Relaxed structures from a DFT study of Ti substituting for Al at the metastable form of the coincidence interface of RuAl(110) with O-terminated α-quartz SiO2(0001)

They can include metastable forms and reference structures, such as a clean host or a free molecule. Learned potentials proposed many of the starting structures, and made any amorphous part.

A periodic cell (Al65O72Ru66Si30Ti), relaxed in r2SCAN with the first 38 atoms held:
234
Lattice="0 8.4365 0 -14.9137 0 0 -0.3775 -0.368 24.6038" pbc="T T T"
Si -12.149 1.539 21.187
Si -7.109 1.477 21.15
Si -4.589 5.694 21.161
Si -9.642 5.775 21.164
Si -2.191 1.655 21.312
Si -14.53 5.957 21.252
O -5.841 2.028 22.003
O -3.254 6.054 22.018
O -13.243 0.809 22.143
O -10.845 1.827 22.109
O -10.687 4.999 22.146
O -5.65 5.104 22.238
O -13.221 6.101 22.187
O -8.434 6.204 22.179
O -8.008 0.705 22.294
O -0.905 1.721 22.322
O -3.345 1.263 22.426
O -0.666 5.483 22.448
Al -5.066 1.272 23.49
Al -14.29 1.354 23.508
Al -2.251 5.518 23.451
Ru -9.938 3.483 23.61
Ru -6.444 3.463 23.625
Al -11.145 5.762 23.739
Ru -9.379 7.643 23.668
Ru -12.75 7.711 23.694
Ru -3.587 7.673 23.72
Al -10.987 1.09 23.755
Al -8.199 1.656 23.828
Ru -0.695 3.489 23.822
Al -8.128 5.328 23.751
Al -14.022 5.457 23.793
Ru -6.732 7.784 23.785
Al -2.129 1.328 23.922
Ru -3.637 3.45 23.909
Al -5.231 5.747 23.873
Ru -0.716 7.587 23.914
Ru -12.616 3.34 23.998
Ru -6.24 1.718 1.112
Ru -12.248 1.821 1.06
Ru -3.238 5.912 1.119
Ru -9.244 5.961 1.142
Ru -9.26 1.731 1.188
Ru -0.245 1.707 1.208
Ru -3.334 1.762 1.194
Al -7.762 3.846 1.168
Ru -12.218 5.929 1.184
Ru -6.297 5.968 1.185
Ru -0.342 6.01 1.152
Al -10.742 8.054 1.161
Al -4.751 8.058 1.206
Al -1.741 3.821 1.301
Al -13.816 3.897 1.333
Al -10.637 3.878 1.318
Al -4.844 3.868 1.257
Al -13.657 8.065 1.266
Al -7.779 8.07 1.262
Al -1.853 8.108 1.287
Al -13.69 1.736 3.327
Al -10.765 1.747 3.305
Al -7.733 1.719 3.296
Al -4.806 1.747 3.317
Al -1.796 1.731 3.311
Ru -9.216 3.831 3.344
Ru -3.289 3.839 3.325
Ru -12.23 3.854 3.345
Ru -6.296 3.858 3.312
Al -10.721 5.948 3.305
Al -4.746 5.949 3.27
Al -13.738 5.96 3.315
Al -7.793 5.976 3.298
Al -1.792 5.96 3.317
Ru -12.215 8.059 3.31
Ru -9.273 8.078 3.307
Ru -6.253 8.058 3.316
Ru -3.297 8.068 3.322
Ru -0.291 8.068 3.335
Ru -0.308 3.84 3.382
Ru -12.239 1.73 5.449
Ru -3.294 1.739 5.428
Ru -0.293 1.74 5.433
Ru -9.255 1.751 5.434
Ru -6.259 1.751 5.446
Al -10.762 3.838 5.439
Al -4.769 3.851 5.405
Ru -12.233 5.946 5.429
Ru -9.256 5.936 5.435
Ru -0.311 5.947 5.447
Ru -6.262 5.954 5.377
Ru -3.269 5.958 5.413
Al -13.722 8.054 5.443
Al -10.75 8.061 5.42
Al -7.773 8.069 5.399
Al -4.75 8.069 5.414
Al -1.794 8.069 5.434
Al -13.702 3.845 5.471
Al -7.745 3.845 5.459
Al -1.818 3.841 5.457
Al -4.762 5.968 7.431
Al -10.764 1.732 7.544
Al -7.738 1.732 7.522
Al -1.809 1.741 7.49
Al -13.741 5.948 7.523
Al -10.746 5.941 7.522
Al -7.71 5.966 7.465
Ru -9.286 8.051 7.514
Ru -6.219 8.081 7.472
Ru -3.264 8.07 7.55
Al -13.744 1.721 7.568
Al -4.753 1.743 7.601
Ru -12.24 3.837 7.637
Ru -9.233 3.835 7.585
Ru -6.247 3.843 7.578
Ru -3.323 3.847 7.55
Ru -0.299 3.839 7.558
Al -1.811 5.956 7.592
Ru -12.239 8.046 7.558
Ru -0.33 8.05 7.559
Al -7.742 8.059 9.35
Al -1.822 3.958 9.506
Al -13.742 8.061 9.545
Ru -7.756 3.953 9.649
Ru -6.126 6.011 9.633
Al -4.723 8.157 9.604
Ru -9.272 1.693 9.669
Ti -13.803 3.808 9.726
Al -10.609 3.8 9.703
Al -4.829 3.786 9.713
Ru -12.246 5.924 9.729
Ru -9.183 5.973 9.715
Ru -3.428 5.95 9.704
Al -1.838 7.971 9.669
Al -10.832 8.055 9.656
Ru -12.264 1.695 9.794
Ru -6.294 1.713 9.791
Ru -0.425 1.711 9.78
Ru -3.156 1.773 9.793
Ru -0.232 5.955 9.826
Ru -6.837 8.226 11.54
Ru -10.69 5.856 11.584
Ru -9.144 8.021 11.578
Al -7.828 2.473 11.672
Ru -12.032 3.719 11.729
Al -1.867 5.725 11.713
Al -4.654 1.626 11.803
Ru -10.746 1.725 11.792
Al -1.269 2.73 11.835
Al -13.861 1.28 11.851
Al -6.982 5.609 11.894
Al -13.495 6.361 12.064
O -2.162 4.094 12.698
O -4.948 0.158 12.783
O -7.311 4.13 12.805
O -14.373 8.128 12.769
O -13.487 4.737 12.958
O -10.269 0.265 13.113
O -8.976 2.431 13.08
O -14.781 2.468 13.09
O -4.447 2.814 13.051
O -12.013 6.761 13.086
O -1.727 6.769 13.085
O -6.641 6.72 13.26
Si -3.377 3.707 13.796
Si -0.73 7.773 13.805
Si -13.967 3.595 14.003
Si -8.34 3.608 13.976
Si -11.213 7.773 14.048
Si -5.802 7.914 13.982
O -1.587 0.6 14.372
O -4.088 5.004 14.425
O -9.414 4.689 14.501
O -6.826 0.55 14.64
O -12.255 0.295 14.821
O -12.789 2.857 14.859
O -2.621 2.922 14.989
O -14.906 4.398 15.039
O -14.936 7.073 15.087
O -10.237 7.065 15.13
O -7.476 3.066 15.224
O -4.877 7.357 15.178
Si -2.017 1.569 15.603
Si -12.22 1.612 15.748
Si -9.576 5.732 15.743
Si -4.407 5.915 15.72
Si -7.018 1.631 15.818
Si -14.575 5.737 15.895
O -10.709 1.864 16.279
O -13.011 5.808 16.29
O -0.695 1.933 16.448
O -8.116 5.975 16.382
O -3.109 0.947 16.624
O -5.619 1.838 16.587
O -3.043 6.114 16.553
O -5.569 5.283 16.665
O -8.188 1.123 16.804
O -10.559 5.16 16.898
O -13.153 1.316 17.033
O -0.524 5.626 17.243
Si -9.644 1.414 17.431
Si -6.982 5.493 17.441
Si -4.436 1.24 17.503
Si -12.017 5.481 17.524
Si -14.635 1.477 17.642
Si -2.052 5.663 17.732
O -10.078 0.034 18.15
O -4.887 -0.149 18.18
O -7.413 4.114 18.18
O -2.453 4.196 18.247
O -15.174 0.09 18.27
O -12.554 4.183 18.318
O -9.554 2.613 18.51
O -11.98 6.73 18.55
O -6.863 6.643 18.57
O -4.167 2.3 18.698
O -14.603 2.593 18.81
O -2.107 6.727 18.946
Si -8.494 3.569 19.268
Si -5.915 7.725 19.293
Si -11.036 7.825 19.28
Si -3.406 3.543 19.364
Si -13.56 3.642 19.46
Si -1.122 7.887 19.474
O -6.789 0.486 19.918
O -11.913 0.581 19.909
O -4.421 4.648 19.935
O -9.246 4.829 19.921
O -14.419 4.848 20.1
O -2.064 0.555 20.164
O -7.816 2.755 20.474
O -10.22 7.125 20.48
O -5.103 7.072 20.51
O -12.726 2.946 20.642
O -2.5 3.066 20.624
O -15.023 7.332 20.597

A periodic cell (Al65O72Ru66Si30Ti), relaxed in r2SCAN with the first 38 atoms held:
234
Lattice="0 8.4365 0 -14.9137 0 0 -0.3775 -0.368 24.6038" pbc="T T T"
Si -12.149 1.539 21.187
Si -7.109 1.477 21.15
Si -4.589 5.694 21.161
Si -9.642 5.775 21.164
Si -2.191 1.655 21.312
Si -14.53 5.957 21.252
O -5.841 2.028 22.003
O -3.254 6.054 22.018
O -13.243 0.809 22.143
O -10.845 1.827 22.109
O -10.687 4.999 22.146
O -5.65 5.104 22.238
O -13.221 6.101 22.187
O -8.434 6.204 22.179
O -8.008 0.705 22.294
O -0.905 1.721 22.322
O -3.345 1.263 22.426
O -0.666 5.483 22.448
Al -5.066 1.272 23.49
Al -14.29 1.354 23.508
Al -2.251 5.518 23.451
Ru -9.938 3.483 23.61
Ru -6.444 3.463 23.625
Al -11.145 5.762 23.739
Ru -9.379 7.643 23.668
Ru -12.75 7.711 23.694
Ru -3.587 7.673 23.72
Al -10.987 1.09 23.755
Al -8.199 1.656 23.828
Ru -0.695 3.489 23.822
Al -8.128 5.328 23.751
Al -14.022 5.457 23.793
Ru -6.732 7.784 23.785
Al -2.129 1.328 23.922
Ru -3.637 3.45 23.909
Al -5.231 5.747 23.873
Ru -0.716 7.587 23.914
Ru -12.616 3.34 23.998
Ru -6.244 1.717 1.112
Ru -12.25 1.818 1.057
Ru -3.243 5.909 1.117
Ru -9.246 5.959 1.141
Ru -0.346 6.009 1.149
Ru -9.262 1.729 1.187
Ru -0.249 1.704 1.207
Ru -3.34 1.76 1.19
Al -7.766 3.844 1.169
Ru -12.22 5.927 1.181
Ru -6.301 5.966 1.183
Al -10.744 8.053 1.159
Al -4.757 8.056 1.204
Al -1.746 3.818 1.3
Al -13.821 3.894 1.329
Al -10.637 3.875 1.316
Al -4.848 3.866 1.259
Al -13.658 8.063 1.264
Al -7.783 8.068 1.261
Al -1.86 8.106 1.283
Al -13.694 1.729 3.317
Al -10.77 1.742 3.3
Al -7.741 1.716 3.295
Al -4.813 1.743 3.314
Al -1.807 1.726 3.303
Ru -12.236 3.847 3.339
Ru -9.224 3.828 3.347
Ru -3.294 3.835 3.327
Ru -6.304 3.854 3.313
Al -10.726 5.943 3.302
Al -4.757 5.945 3.268
Al -13.742 5.956 3.306
Al -7.796 5.973 3.295
Al -1.804 5.955 3.307
Ru -12.218 8.053 3.306
Ru -9.279 8.073 3.307
Ru -6.262 8.056 3.315
Ru -3.306 8.063 3.317
Ru -0.3 8.062 3.326
Ru -0.314 3.834 3.38
Ru -12.246 1.715 5.437
Ru -9.265 1.746 5.434
Ru -6.27 1.745 5.446
Ru -3.306 1.733 5.424
Ru -0.305 1.727 5.412
Al -10.78 3.832 5.443
Al -4.782 3.845 5.404
Ru -12.241 5.942 5.413
Ru -9.26 5.931 5.431
Ru -6.274 5.949 5.38
Ru -0.325 5.94 5.42
Ru -3.282 5.951 5.406
Al -13.732 8.045 5.434
Al -10.757 8.054 5.418
Al -7.782 8.065 5.4
Al -4.764 8.063 5.41
Al -1.81 8.062 5.419
Al -13.704 3.835 5.467
Al -7.756 3.838 5.462
Al -1.824 3.833 5.465
Al -4.773 5.963 7.43
Al -13.757 1.709 7.544
Al -10.782 1.722 7.542
Al -7.745 1.724 7.522
Al -1.819 1.739 7.484
Ru -3.345 3.836 7.546
Ru -0.301 3.82 7.534
Al -13.769 5.934 7.485
Al -10.743 5.933 7.501
Al -7.728 5.96 7.474
Ru -0.35 8.047 7.527
Ru -9.304 8.055 7.517
Ru -6.231 8.074 7.474
Ru -3.275 8.065 7.54
Al -4.769 1.734 7.603
Ru -12.238 3.83 7.628
Ru -9.248 3.821 7.586
Ru -6.261 3.84 7.581
Al -1.822 5.938 7.569
Ru -12.255 8.027 7.553
Al -7.76 8.048 9.349
Al -1.82 3.941 9.482
Al -13.788 8.051 9.531
Ru -7.784 3.963 9.649
Ru -6.131 6.008 9.634
Al -4.726 8.154 9.603
Ru -9.284 1.689 9.675
Al -13.83 3.783 9.7
Al -10.603 3.816 9.739
Al -4.843 3.777 9.716
Ru -12.285 5.883 9.66
Ru -3.439 5.943 9.686
Ru -0.272 5.935 9.735
Ru -9.216 5.973 9.704
Al -10.888 8.045 9.678
Al -1.83 7.967 9.658
Ru -12.288 1.71 9.758
Ru -6.314 1.705 9.801
Ru -0.433 1.715 9.755
Ru -3.167 1.767 9.802
Ru -6.862 8.216 11.543
Ru -10.785 5.905 11.617
Ru -9.153 7.976 11.584
Al -7.836 2.486 11.68
Ru -12.133 3.578 11.673
Al -1.824 5.715 11.682
Al -13.88 1.32 11.842
Al -4.661 1.619 11.813
Ru -10.728 1.709 11.78
Al -1.354 2.666 11.828
Al -7.026 5.607 11.889
Ti -13.299 6.22 11.968
O -2.184 4.092 12.665
O -4.969 0.15 12.786
O -7.321 4.121 12.804
O -14.322 8.206 12.751
O -13.457 4.596 12.954
O -1.622 6.747 13.05
O -10.267 0.252 13.12
O -14.878 2.444 13.103
O -8.982 2.425 13.093
O -4.46 2.809 13.062
O -11.897 6.66 13.279
O -6.649 6.705 13.258
Si -3.373 3.699 13.787
Si -0.65 7.775 13.774
Si -14.011 3.508 14.026
Si -8.341 3.603 13.987
Si -5.813 7.895 13.987
Si -11.118 7.766 14.143
O -1.573 0.544 14.379
O -4.066 4.992 14.438
O -9.396 4.697 14.526
O -6.836 0.528 14.65
O -12.195 0.248 14.905
O -12.842 2.777 14.885
O -2.59 2.893 14.95
O -14.9 4.399 15.03
O -14.845 7.069 15.05
O -7.464 3.055 15.223
O -10.087 7.123 15.211
O -4.884 7.337 15.181
Si -1.995 1.542 15.585
Si -4.378 5.908 15.729
Si -12.211 1.583 15.796
Si -7.01 1.621 15.82
Si -9.512 5.732 15.78
Si -14.535 5.735 15.877
O -10.703 1.889 16.306
O -12.973 5.766 16.284
O -0.666 1.914 16.425
O -8.043 5.928 16.402
O -3.003 6.133 16.537
O -3.09 0.948 16.621
O -5.605 1.825 16.577
O -5.503 5.26 16.707
O -8.177 1.128 16.816
O -10.517 5.172 16.922
O -13.134 1.295 17.086
O -0.493 5.65 17.224
Si -9.63 1.425 17.445
Si -4.418 1.244 17.498
Si -11.986 5.475 17.531
Si -6.92 5.468 17.474
Si -14.631 1.479 17.649
Si -2.021 5.672 17.72
O -4.864 -0.139 18.192
O -10.065 0.046 18.167
O -7.36 4.098 18.221
O -2.429 4.206 18.238
O -15.18 0.104 18.285
O -12.521 4.183 18.338
O -9.535 2.627 18.518
O -11.972 6.739 18.539
O -6.828 6.637 18.585
O -4.151 2.317 18.68
O -14.607 2.618 18.794
O -2.091 6.722 18.945
Si -8.476 3.574 19.282
Si -5.896 7.734 19.301
Si -11.033 7.829 19.281
Si -3.388 3.555 19.353
Si -13.553 3.649 19.458
Si -1.123 7.888 19.483
O -6.782 0.494 19.913
O -11.915 0.582 19.91
O -4.407 4.657 19.929
O -9.233 4.84 19.918
O -14.413 4.858 20.093
O -2.076 0.548 20.171
O -7.828 2.758 20.5
O -10.227 7.124 20.485
O -5.094 7.084 20.526
O -12.739 2.943 20.648
O -2.492 3.066 20.616
O -15.024 7.338 20.608

A periodic cell (Al65O72Ru66Si30Ti), relaxed in r2SCAN with the first 38 atoms held:
234
Lattice="0 8.4365 0 -14.9137 0 0 -0.3775 -0.368 24.6038" pbc="T T T"
Si -12.149 1.539 21.187
Si -7.109 1.477 21.15
Si -4.589 5.694 21.161
Si -9.642 5.775 21.164
Si -2.191 1.655 21.312
Si -14.53 5.957 21.252
O -5.841 2.028 22.003
O -3.254 6.054 22.018
O -13.243 0.809 22.143
O -10.845 1.827 22.109
O -10.687 4.999 22.146
O -5.65 5.104 22.238
O -13.221 6.101 22.187
O -8.434 6.204 22.179
O -8.008 0.705 22.294
O -0.905 1.721 22.322
O -3.345 1.263 22.426
O -0.666 5.483 22.448
Al -5.066 1.272 23.49
Al -14.29 1.354 23.508
Al -2.251 5.518 23.451
Ru -9.938 3.483 23.61
Ru -6.444 3.463 23.625
Al -11.145 5.762 23.739
Ru -9.379 7.643 23.668
Ru -12.75 7.711 23.694
Ru -3.587 7.673 23.72
Al -10.987 1.09 23.755
Al -8.199 1.656 23.828
Ru -0.695 3.489 23.822
Al -8.128 5.328 23.751
Al -14.022 5.457 23.793
Ru -6.732 7.784 23.785
Al -2.129 1.328 23.922
Ru -3.637 3.45 23.909
Al -5.231 5.747 23.873
Ru -0.716 7.587 23.914
Ru -12.616 3.34 23.998
Ru -6.24 1.708 1.111
Ru -12.248 1.812 1.058
Ru -3.24 5.901 1.121
Ru -9.242 5.952 1.143
Ru -9.257 1.722 1.189
Ru -0.245 1.697 1.207
Ru -3.335 1.751 1.196
Al -7.76 3.839 1.172
Ru -12.217 5.92 1.181
Ru -6.296 5.958 1.188
Ru -0.347 6.001 1.153
Al -10.74 8.047 1.161
Al -4.752 8.047 1.21
Al -1.744 3.81 1.303
Al -13.818 3.888 1.33
Al -10.634 3.867 1.318
Al -4.844 3.857 1.262
Al -13.657 8.055 1.264
Al -7.778 8.058 1.263
Al -1.857 8.098 1.284
Al -13.696 1.715 3.323
Al -10.764 1.726 3.3
Al -7.727 1.699 3.299
Al -4.809 1.725 3.315
Al -1.797 1.711 3.31
Ru -12.231 3.832 3.343
Ru -9.218 3.811 3.35
Ru -6.296 3.838 3.317
Ru -3.288 3.817 3.332
Al -13.737 5.942 3.309
Al -10.721 5.929 3.298
Al -4.747 5.928 3.283
Al -1.81 5.939 3.323
Al -7.783 5.954 3.308
Ru -12.215 8.04 3.306
Ru -6.255 8.035 3.32
Ru -3.298 8.047 3.324
Ru -0.296 8.045 3.329
Ru -9.269 8.056 3.309
Ru -0.309 3.823 3.381
Ru -12.243 1.697 5.436
Ru -9.251 1.719 5.429
Ru -3.298 1.706 5.424
Ru -0.3 1.705 5.429
Al -10.769 3.806 5.449
Al -4.773 3.818 5.41
Ru -12.23 5.921 5.415
Ru -9.258 5.902 5.431
Ru -6.252 5.919 5.408
Ru -3.282 5.926 5.444
Ru -0.32 5.921 5.427
Al -13.726 8.025 5.437
Al -10.754 8.031 5.413
Al -7.764 8.034 5.408
Al -4.754 8.031 5.421
Al -1.801 8.038 5.431
Ru -6.252 1.715 5.452
Al -13.701 3.814 5.468
Al -7.743 3.811 5.461
Al -1.808 3.811 5.465
Al -10.788 1.696 7.511
Al -7.74 1.674 7.514
Al -1.809 1.711 7.498
Ru -3.32 3.806 7.538
Ru -0.285 3.803 7.548
Al -13.752 5.917 7.477
Al -10.753 5.896 7.526
Al -7.718 5.92 7.461
Al -4.782 5.919 7.528
Ru -9.297 8.003 7.501
Ru -6.206 8.034 7.501
Ru -0.335 8.024 7.545
Al -13.742 1.69 7.554
Al -4.735 1.69 7.612
Ru -12.23 3.808 7.628
Ru -9.224 3.792 7.599
Ru -6.256 3.781 7.598
Al -1.794 5.913 7.599
Ru -12.244 8.006 7.557
Ru -3.266 8.028 7.559
Al -7.764 7.989 9.337
Al -1.791 3.92 9.492
Al -13.762 8.047 9.541
Ru -9.331 1.617 9.596
Al -4.766 3.753 9.644
Al -13.785 3.721 9.704
Al -10.609 3.761 9.701
Ru -7.747 3.841 9.663
Ru -12.332 5.858 9.718
Ru -9.178 5.906 9.696
Ru -3.373 5.897 9.729
Al -1.8 7.932 9.668
Al -10.872 7.977 9.673
Al -4.699 8.042 9.656
Ru -6.26 1.628 9.793
Ru -12.27 1.671 9.802
Ru -3.148 1.74 9.833
Ru -0.419 1.692 9.773
Ru -6.26 5.866 9.804
Ru -0.2 5.911 9.807
Ru -10.701 5.846 11.53
Ru -6.8 8.093 11.521
Al -7.922 2.039 11.567
Ru -9.119 7.995 11.58
Ru -12.053 3.701 11.699
Al -1.874 5.766 11.697
Al -13.881 1.29 11.847
Ru -10.745 1.729 11.762
Al -4.674 1.844 11.83
Al -1.333 2.675 11.832
Al -13.461 6.393 12.091
Ti -5.74 5.371 12.15
O -4.636 3.489 12.698
O -2.1 4.128 12.711
O -14.349 8.132 12.785
O -13.512 4.767 12.943
O -8.736 2.654 12.977
O -5.771 7.07 12.982
O -10.219 0.316 13.124
O -14.808 2.478 13.065
O -7.168 4.737 13.084
O -11.964 6.781 13.073
O -1.69 6.779 13.093
O -4.461 0.88 13.294
Si -3.406 3.875 13.707
Si -0.706 7.783 13.826
Si -8.173 3.807 13.937
Si -5.409 -0.159 14.04
Si -13.999 3.617 13.971
Si -11.17 7.798 14.038
O -1.553 0.617 14.388
O -4.032 5.184 14.415
O -6.756 0.554 14.614
O -9.412 4.654 14.555
O -12.233 0.308 14.795
O -2.858 2.848 14.816
O -12.821 2.869 14.813
O -14.932 4.413 15.025
O -14.926 7.082 15.115
O -10.213 7.076 15.124
O -7.336 3.127 15.154
O -4.733 7.521 15.298
Si -2.112 1.605 15.546
Si -12.281 1.626 15.719
Si -9.565 5.738 15.749
Si -7.031 1.665 15.764
Si -4.35 6.037 15.77
Si -14.562 5.733 15.9
O -10.815 1.906 16.334
O -12.993 5.785 16.273
O -0.842 2.063 16.439
O -8.098 5.996 16.376
O -3.166 0.989 16.6
O -5.691 1.817 16.65
O -5.539 5.369 16.648
O -2.974 6.119 16.586
O -8.281 1.174 16.65
O -13.296 1.316 16.932
O -10.54 5.192 16.924
O -0.478 5.607 17.27
Si -9.678 1.446 17.403
Si -6.963 5.524 17.431
Si -4.469 1.246 17.52
Si -12.008 5.493 17.525
Si -14.747 1.536 17.587
Si -2.003 5.643 17.768
O -10.061 0.059 18.147
O -4.854 -0.155 18.214
O -0.359 0.143 18.226
O -7.377 4.14 18.174
O -2.438 4.176 18.25
O -12.546 4.2 18.33
O -9.517 2.633 18.485
O -11.985 6.76 18.53
O -6.859 6.663 18.571
O -4.182 2.309 18.707
O -14.623 2.624 18.775
O -2.078 6.694 18.988
Si -8.465 3.584 19.256
Si -5.908 7.73 19.306
Si -11.025 7.837 19.267
Si -3.406 3.543 19.367
Si -13.568 3.645 19.45
Si -1.12 7.894 19.474
O -6.787 0.492 19.915
O -11.901 0.589 19.906
O -4.413 4.661 19.926
O -9.227 4.832 19.924
O -14.428 4.843 20.106
O -2.074 0.538 20.183
O -7.801 2.76 20.464
O -10.22 7.12 20.466
O -5.112 7.076 20.53
O -12.746 2.934 20.632
O -2.501 3.065 20.625
O -14.984 7.341 20.568

A periodic cell (Al66O72Ru66Si30), relaxed in r2SCAN with the first 38 atoms held:
234
Lattice="0 8.4365 0 -14.9137 0 0 -0.3775 -0.368 24.6038" pbc="T T T"
Si -12.149 1.539 21.187
Si -7.109 1.477 21.15
Si -4.589 5.694 21.161
Si -9.642 5.775 21.164
Si -2.191 1.655 21.312
Si -14.53 5.957 21.252
O -5.841 2.028 22.003
O -3.254 6.054 22.018
O -13.243 0.809 22.143
O -10.845 1.827 22.109
O -10.687 4.999 22.146
O -5.65 5.104 22.238
O -13.221 6.101 22.187
O -8.434 6.204 22.179
O -8.008 0.705 22.294
O -0.905 1.721 22.322
O -3.345 1.263 22.426
O -0.666 5.483 22.448
Al -5.066 1.272 23.49
Al -14.29 1.354 23.508
Al -2.251 5.518 23.451
Ru -9.938 3.483 23.61
Ru -6.444 3.463 23.625
Al -11.145 5.762 23.739
Ru -9.379 7.643 23.668
Ru -12.75 7.711 23.694
Ru -3.587 7.673 23.72
Al -10.987 1.09 23.755
Al -8.199 1.656 23.828
Ru -0.695 3.489 23.822
Al -8.128 5.328 23.751
Al -14.022 5.457 23.793
Ru -6.732 7.784 23.785
Al -2.129 1.328 23.922
Ru -3.637 3.45 23.909
Al -5.231 5.747 23.873
Ru -0.716 7.587 23.914
Ru -12.616 3.34 23.998
Ru -6.238 1.713 1.112
Ru -12.245 1.814 1.06
Ru -3.238 5.907 1.119
Ru -9.241 5.955 1.142
Ru -9.256 1.725 1.189
Ru -0.244 1.701 1.208
Ru -3.333 1.756 1.196
Al -7.758 3.841 1.172
Ru -12.215 5.923 1.182
Ru -6.294 5.962 1.187
Ru -0.342 6.005 1.152
Al -10.737 8.049 1.16
Al -4.75 8.052 1.208
Al -1.741 3.814 1.303
Al -13.814 3.891 1.331
Al -10.632 3.871 1.318
Al -4.841 3.862 1.262
Al -13.654 8.059 1.265
Al -7.775 8.063 1.263
Al -1.854 8.102 1.286
Al -13.689 1.723 3.325
Al -10.76 1.735 3.302
Al -7.723 1.706 3.298
Al -4.802 1.735 3.321
Al -1.794 1.72 3.313
Ru -12.225 3.841 3.345
Ru -9.213 3.818 3.349
Ru -6.291 3.846 3.318
Ru -3.283 3.826 3.333
Al -10.713 5.936 3.3
Al -4.741 5.937 3.276
Al -1.799 5.948 3.316
Al -13.733 5.951 3.309
Al -7.784 5.963 3.302
Ru -12.209 8.047 3.307
Ru -6.248 8.044 3.321
Ru -9.265 8.065 3.309
Ru -3.294 8.057 3.325
Ru -0.291 8.056 3.331
Ru -0.304 3.829 3.382
Ru -12.234 1.709 5.439
Ru -9.245 1.73 5.429
Ru -3.287 1.721 5.434
Ru -0.292 1.718 5.431
Al -4.764 3.831 5.414
Ru -12.22 5.933 5.413
Ru -9.246 5.917 5.435
Ru -6.251 5.932 5.389
Ru -3.269 5.939 5.431
Ru -0.314 5.934 5.425
Al -13.717 8.038 5.438
Al -10.743 8.043 5.418
Al -7.76 8.048 5.408
Al -4.744 8.048 5.423
Al -1.795 8.053 5.434
Ru -6.25 1.728 5.454
Al -13.694 3.827 5.47
Al -10.758 3.819 5.452
Al -7.739 3.824 5.462
Al -1.802 3.823 5.471
Al -10.774 1.712 7.516
Al -7.734 1.693 7.518
Al -1.803 1.73 7.505
Al -13.74 5.933 7.468
Al -10.74 5.91 7.523
Al -7.693 5.941 7.47
Al -4.774 5.94 7.475
Ru -9.283 8.017 7.512
Ru -0.323 8.037 7.543
Ru -6.2 8.056 7.494
Al -13.731 1.707 7.557
Al -4.73 1.715 7.609
Ru -12.218 3.824 7.629
Ru -9.205 3.81 7.605
Ru -6.252 3.803 7.594
Ru -3.313 3.833 7.552
Ru -0.277 3.822 7.55
Al -1.788 5.933 7.599
Ru -12.23 8.02 7.558
Ru -3.253 8.047 7.567
Al -7.733 8.017 9.351
Al -1.784 3.948 9.493
Al -13.749 8.065 9.537
Ru -9.315 1.635 9.603
Al -4.697 8.131 9.643
Al -13.774 3.731 9.706
Al -10.593 3.773 9.699
Al -4.79 3.768 9.657
Ru -7.733 3.914 9.679
Ru -12.314 5.868 9.707
Ru -9.16 5.93 9.7
Ru -6.143 5.935 9.748
Ru -3.412 5.94 9.72
Al -10.86 7.998 9.679
Al -1.786 7.952 9.668
Ru -12.258 1.685 9.813
Ru -6.263 1.674 9.785
Ru -0.408 1.707 9.759
Ru -0.175 5.927 9.802
Ru -3.143 1.783 9.857
Ru -10.705 5.849 11.529
Ru -6.766 8.068 11.527
Al -7.904 2.061 11.553
Ru -9.098 7.993 11.577
Ru -12.034 3.718 11.703
Al -1.801 5.757 11.673
Al -13.907 1.283 11.836
Ru -10.723 1.748 11.775
Al -4.711 1.903 11.833
Al -1.387 2.652 11.821
Al -13.473 6.382 12.081
Al -5.92 5.251 12.183
O -4.691 3.549 12.745
O -2.131 4.144 12.674
O -14.354 8.128 12.78
O -13.51 4.754 12.946
O -14.831 2.474 13.046
O -8.783 2.604 12.96
O -5.788 6.895 12.975
O -10.214 0.299 13.113
O -7.234 4.693 13.136
O -11.971 6.779 13.053
O -1.701 6.78 13.064
O -4.616 0.81 13.205
Si -3.412 3.894 13.711
Si -0.71 7.765 13.816
Si -8.211 3.746 13.948
Si -14.011 3.597 13.962
Si -11.161 7.776 14.028
Si -5.478 8.148 13.99
O -1.557 0.584 14.392
O -3.931 5.17 14.516
O -6.823 0.421 14.6
O -9.46 4.556 14.606
O -2.856 2.789 14.741
O -12.217 0.279 14.805
O -12.833 2.833 14.79
O -14.939 4.387 15.024
O -7.378 3.014 15.136
O -14.926 7.048 15.092
O -10.203 7.023 15.088
O -4.729 7.511 15.274
Si -2.118 1.585 15.535
Si -12.283 1.606 15.716
Si -7.063 1.557 15.737
Si -9.575 5.692 15.75
Si -4.336 6.052 15.81
Si -14.571 5.709 15.896
O -10.822 1.9 16.338
O -13.003 5.766 16.276
O -0.85 2.052 16.43
O -8.104 5.958 16.367
O -3.171 0.989 16.598
O -5.716 1.735 16.61
O -8.3 1.092 16.658
O -5.537 5.373 16.666
O -2.996 6.209 16.675
O -13.307 1.305 16.924
O -10.548 5.204 16.952
O -0.493 5.595 17.262
Si -9.687 1.422 17.403
Si -6.968 5.519 17.434
Si -4.486 1.226 17.503
Si -12.023 5.487 17.537
Si -14.757 1.527 17.582
Si -2.006 5.647 17.797
O -10.094 0.042 18.146
O -4.844 -0.167 18.225
O -0.369 0.135 18.226
O -7.371 4.138 18.188
O -2.458 4.17 18.233
O -12.556 4.188 18.334
O -9.502 2.615 18.476
O -12.021 6.75 18.549
O -6.876 6.671 18.565
O -4.221 2.317 18.675
O -14.633 2.615 18.772
O -2.038 6.655 19.052
Si -3.427 3.534 19.349
Si -8.466 3.578 19.257
Si -5.915 7.726 19.305
Si -11.048 7.826 19.273
Si -13.581 3.638 19.452
Si -1.105 7.89 19.491
O -6.787 0.495 19.914
O -11.912 0.587 19.909
O -4.417 4.66 19.927
O -9.234 4.825 19.925
O -14.438 4.84 20.107
O -2.069 0.528 20.193
O -7.809 2.759 20.473
O -10.231 7.115 20.469
O -5.126 7.071 20.534
O -12.757 2.931 20.637
O -2.517 3.05 20.604
O -14.954 7.357 20.582
